Relaxed structures: P6/mmm ZrB2(10-11) on P2/c ScNbO4(010)

5 cells of ZrB2(10-11) on 3 of ScNbO4(010), with [2-1-1-3] along [100]; the film is strained by +2.7% and +1.0% in the plane and −0.2% along its normal. The learned potential PET-MAD placed the film on the substrate, for up to three pairs of terminations. DFT then relaxed up to 6 Å on each side of the interface, with the rest of the substrate held and the rest of the film rigid, and the same atoms of each slab alone.

The interface (60 B, 24 Nb, 96 O, 24 Sc and 30 Zr atoms), relaxed in r2SCAN+rVV10:
234
Lattice="4.8177 0 0 0.305 15.2636 0 0 0 48" pbc="T T F"
O 3.614 2.811 6.795
O 1.344 4.837 6.794
O 3.716 7.899 6.795
O 1.446 9.924 6.794
O 3.817 12.987 6.795
O 1.547 15.012 6.794
Sc 4.837 1.281 7.448
Sc 4.939 6.369 7.448
Sc 5.041 11.457 7.448
Nb 2.477 3.823 7.856
Nb 2.579 8.911 7.856
Nb 2.681 13.999 7.856
O 3.496 0.254 8.43
O 1.362 2.305 8.435
O 3.597 5.342 8.43
O 1.464 7.393 8.435
O 3.699 10.43 8.43
O 1.565 12.48 8.435
O 3.542 2.808 9.568
O 1.423 4.832 9.568
O 3.644 7.896 9.568
O 1.524 9.92 9.568
O 3.745 12.984 9.568
O 1.626 15.008 9.568
Nb 2.436 1.275 10.075
Nb 2.538 6.363 10.075
Nb 2.639 11.451 10.075
Sc 0.078 3.816 10.763
Sc 0.18 8.904 10.763
Sc 0.281 13.991 10.763
O 3.683 0.456 11.203
O 1.183 2.088 11.204
O 3.785 5.544 11.203
O 1.284 7.176 11.204
O 3.887 10.631 11.203
O 1.386 12.264 11.204
O 3.739 3.017 12.456
O 1.231 4.614 12.456
O 3.841 8.105 12.456
O 1.333 9.702 12.456
O 3.942 13.193 12.456
O 1.435 14.79 12.456
Sc 0.025 1.272 12.851
Sc 0.127 6.36 12.851
Sc 0.229 11.448 12.851
Nb 2.485 3.816 13.607
Nb 2.587 8.904 13.607
Nb 2.688 13.992 13.607
O 3.47 0.313 14.054
O 1.399 2.231 14.054
O 3.571 5.401 14.054
O 1.5 7.319 14.054
O 3.673 10.489 14.054
O 1.602 12.407 14.054
O 3.521 2.857 15.246
O 1.45 4.775 15.246
O 3.622 7.944 15.246
O 1.551 9.863 15.246
O 3.724 13.032 15.246
O 1.653 14.951 15.246
Nb 2.434 1.272 15.693
Nb 2.536 6.36 15.693
Nb 2.638 11.448 15.693
Sc 0.076 3.816 16.449
Sc 0.178 8.904 16.449
Sc 0.28 13.992 16.449
O 3.688 0.473 16.844
O 1.181 2.071 16.844
O 3.79 5.561 16.844
O 1.282 7.158 16.844
O 3.891 10.649 16.844
O 1.384 12.246 16.844
O 3.739 3.017 18.129
O 1.231 4.614 18.129
O 3.841 8.105 18.129
O 1.333 9.702 18.129
O 3.942 13.193 18.129
O 1.435 14.79 18.129
Sc 0.025 1.272 18.524
Sc 0.127 6.36 18.524
Sc 0.229 11.448 18.524
Nb 2.485 3.816 19.28
Nb 2.587 8.904 19.28
Nb 2.688 13.992 19.28
O 3.47 0.313 19.727
O 1.399 2.231 19.727
O 3.571 5.401 19.727
O 1.5 7.319 19.727
O 3.673 10.489 19.727
O 1.602 12.407 19.727
O 3.521 2.857 20.918
O 1.45 4.775 20.918
O 3.622 7.944 20.918
O 1.551 9.863 20.918
O 3.724 13.032 20.918
O 1.653 14.951 20.918
Nb 2.434 1.272 21.365
Nb 2.536 6.36 21.365
Nb 2.638 11.448 21.365
Sc 0.076 3.816 22.121
Sc 0.178 8.904 22.121
Sc 0.28 13.992 22.121
O 3.688 0.473 22.516
O 1.181 2.071 22.516
O 3.79 5.561 22.516
O 1.282 7.158 22.516
O 3.891 10.649 22.516
O 1.384 12.246 22.516
O 1.237 4.647 23.641
O 3.593 2.921 23.709
O 3.86 8.079 23.745
O 1.359 9.76 23.728
O 3.977 13.163 23.846
O 1.582 14.838 23.806
Sc 4.808 1.263 24.148
Sc 0.201 6.291 24.193
Sc 0.301 11.532 24.219
Nb 2.627 8.961 24.828
Nb 2.326 3.642 24.897
Nb 2.738 14.085 25.052
O 0.822 2.58 25.403
O 3.684 5.172 25.408
O 1.509 7.456 25.376
O 3.717 10.513 25.37
O 4.263 15.248 25.438
O 1.652 12.501 25.571
O 1.345 5.049 26.184
O 3.739 7.872 26.384
O 3.052 2.783 26.526
O 1.507 9.926 26.482
O 2.073 15.099 26.657
Nb 2.646 6.338 26.788
O 3.905 12.892 26.805
Sc 4.673 3.847 26.908
Nb 2.811 11.349 27.023
Sc 5.075 14.554 27.179
Sc 0.355 8.706 27.567
O 4.21 0.92 28.087
O 1.49 7.023 28.102
O 3.682 10.037 28.06
O 1.07 3.171 28.235
O 3.812 5.638 28.206
Nb 2.294 1.574 28.286
O 1.995 11.899 28.737
B 3.908 5.867 29.721
B 1.15 12.126 29.892
B 2.285 15.128 29.907
B 3.089 2.846 30.042
B 0.394 9.024 30.032
Zr 2.729 9.86 30.113
Zr 4.414 0.685 30.218
Zr 0.697 3.64 30.218
Zr 1.641 6.861 30.211
Zr 3.63 12.921 30.261
B 4.027 7.678 30.455
B 1.19 13.798 30.523
B 1.997 1.532 30.629
B 3.014 4.57 30.593
B 0.277 10.72 30.601
B 1.93 4.987 32.011
B 2.965 8.042 31.987
B 3.973 11.102 31.986
B 4.983 14.149 32.019
B 0.895 1.934 32.051
Zr 4.332 5.842 32.33
Zr 3.306 2.794 32.412
Zr 0.536 8.891 32.396
Zr 1.555 11.958 32.372
Zr 2.563 15.002 32.387
B 0.876 3.661 32.749
B 1.906 6.708 32.714
B 2.928 9.757 32.7
B 3.935 12.819 32.72
B 4.657 0.599 32.753
B 3.598 0.972 34.191
B 4.631 4.039 34.185
B 0.834 7.078 34.176
B 1.858 10.138 34.173
B 2.878 13.184 34.185
Zr 1.174 1.831 34.548
Zr 2.203 4.9 34.541
Zr 3.222 7.94 34.532
Zr 4.245 10.996 34.532
Zr 0.448 14.047 34.545
B 3.574 2.696 34.9
B 4.599 5.749 34.9
B 0.806 8.802 34.9
B 1.83 11.855 34.9
B 2.855 14.907 34.9
B 1.478 0.019 36.34
B 2.503 3.071 36.34
B 3.527 6.124 36.34
B 4.552 9.177 36.34
B 0.759 12.229 36.34
Zr 3.886 0.876 36.696
Zr 0.093 3.928 36.696
Zr 1.118 6.981 36.696
Zr 2.142 10.034 36.696
Zr 3.167 13.087 36.696
B 1.457 1.739 37.051
B 2.482 4.792 37.051
B 3.506 7.845 37.051
B 4.53 10.897 37.051
B 0.737 13.95 37.051
B 0.391 2.112 38.513
B 1.415 5.165 38.513
B 2.44 8.218 38.513
B 3.464 11.27 38.513
B 4.489 14.323 38.513
Zr 2.782 2.975 38.822
Zr 3.806 6.027 38.822
Zr 4.831 9.08 38.822
Zr 1.038 12.133 38.822
Zr 2.062 15.186 38.822
B 4.156 0.781 39.223
B 0.362 3.834 39.223
B 1.387 6.887 39.223
B 2.411 9.94 39.223
B 3.436 12.992 39.223
B 3.056 1.17 40.769
B 4.081 4.223 40.769
B 0.287 7.276 40.769
B 1.312 10.329 40.769
B 2.337 13.381 40.769
Zr 0.645 2.023 40.986
Zr 1.67 5.076 40.986
Zr 2.695 8.129 40.986
Zr 3.719 11.181 40.986
Zr 4.744 14.234 40.986
B 2.984 2.901 41.234
B 4.008 5.953 41.234
B 0.215 9.006 41.234
B 1.24 12.059 41.234
B 2.264 15.111 41.234

The strained slab of P6/mmm ZrB2(10-11) alone (60 B and 30 Zr atoms), relaxed in r2SCAN+rVV10:
90
Lattice="4.8177 0 0 0.305 15.2636 0 0 0 25.6" pbc="T T F"
B 3.171 2.782 7.187
B 4.195 5.835 7.188
B 0.402 8.888 7.188
B 1.427 11.941 7.187
B 2.452 14.993 7.187
Zr 4.444 0.627 7.402
Zr 0.651 3.679 7.402
Zr 1.675 6.732 7.402
Zr 2.7 9.785 7.402
Zr 3.725 12.838 7.402
B 2.067 1.47 7.695
B 3.092 4.523 7.695
B 4.117 7.576 7.694
B 0.324 10.629 7.694
B 1.348 13.682 7.695
B 0.936 1.869 9.172
B 1.961 4.922 9.172
B 2.986 7.974 9.172
B 4.01 11.027 9.172
B 5.034 14.08 9.172
Zr 3.332 2.727 9.6
Zr 4.356 5.779 9.6
Zr 0.563 8.832 9.6
Zr 1.587 11.885 9.6
Zr 2.612 14.938 9.6
B 4.695 0.539 9.893
B 0.902 3.592 9.893
B 1.927 6.645 9.893
B 2.951 9.697 9.893
B 3.976 12.75 9.893
B 3.631 0.912 11.369
B 4.655 3.965 11.369
B 0.862 7.018 11.369
B 1.887 10.071 11.369
B 2.911 13.123 11.369
Zr 1.196 1.778 11.721
Zr 2.22 4.831 11.721
Zr 3.244 7.884 11.721
Zr 4.269 10.937 11.721
Zr 0.476 13.989 11.721
B 3.601 2.635 12.083
B 4.626 5.688 12.083
B 0.833 8.741 12.083
B 1.857 11.793 12.083
B 2.882 14.846 12.083
B 2.53 3.01 13.523
B 3.554 6.063 13.523
B 4.579 9.116 13.523
B 0.786 12.168 13.523
B 1.81 15.221 13.523
Zr 3.913 0.815 13.879
Zr 0.12 3.867 13.879
Zr 1.145 6.92 13.879
Zr 2.169 9.973 13.879
Zr 3.194 13.025 13.879
B 1.484 1.678 14.234
B 2.509 4.731 14.234
B 3.533 7.784 14.234
B 4.558 10.836 14.234
B 0.764 13.889 14.234
B 0.418 2.051 15.696
B 1.442 5.104 15.696
B 2.467 8.157 15.696
B 3.491 11.209 15.696
B 4.516 14.262 15.696
Zr 2.809 2.914 16.005
Zr 3.833 5.966 16.005
Zr 4.858 9.019 16.005
Zr 1.065 12.072 16.005
Zr 2.089 15.125 16.005
B 4.183 0.72 16.406
B 0.39 3.773 16.406
B 1.414 6.826 16.406
B 2.439 9.879 16.406
B 3.463 12.931 16.406
B 3.083 1.109 17.952
B 4.108 4.162 17.952
B 0.315 7.215 17.952
B 1.339 10.268 17.952
B 2.364 13.32 17.952
Zr 0.673 1.962 18.169
Zr 1.697 5.015 18.169
Zr 2.722 8.068 18.169
Zr 3.746 11.12 18.169
Zr 4.771 14.173 18.169
B 3.011 2.84 18.417
B 4.035 5.892 18.417
B 0.242 8.945 18.417
B 1.267 11.998 18.417
B 2.291 15.05 18.417
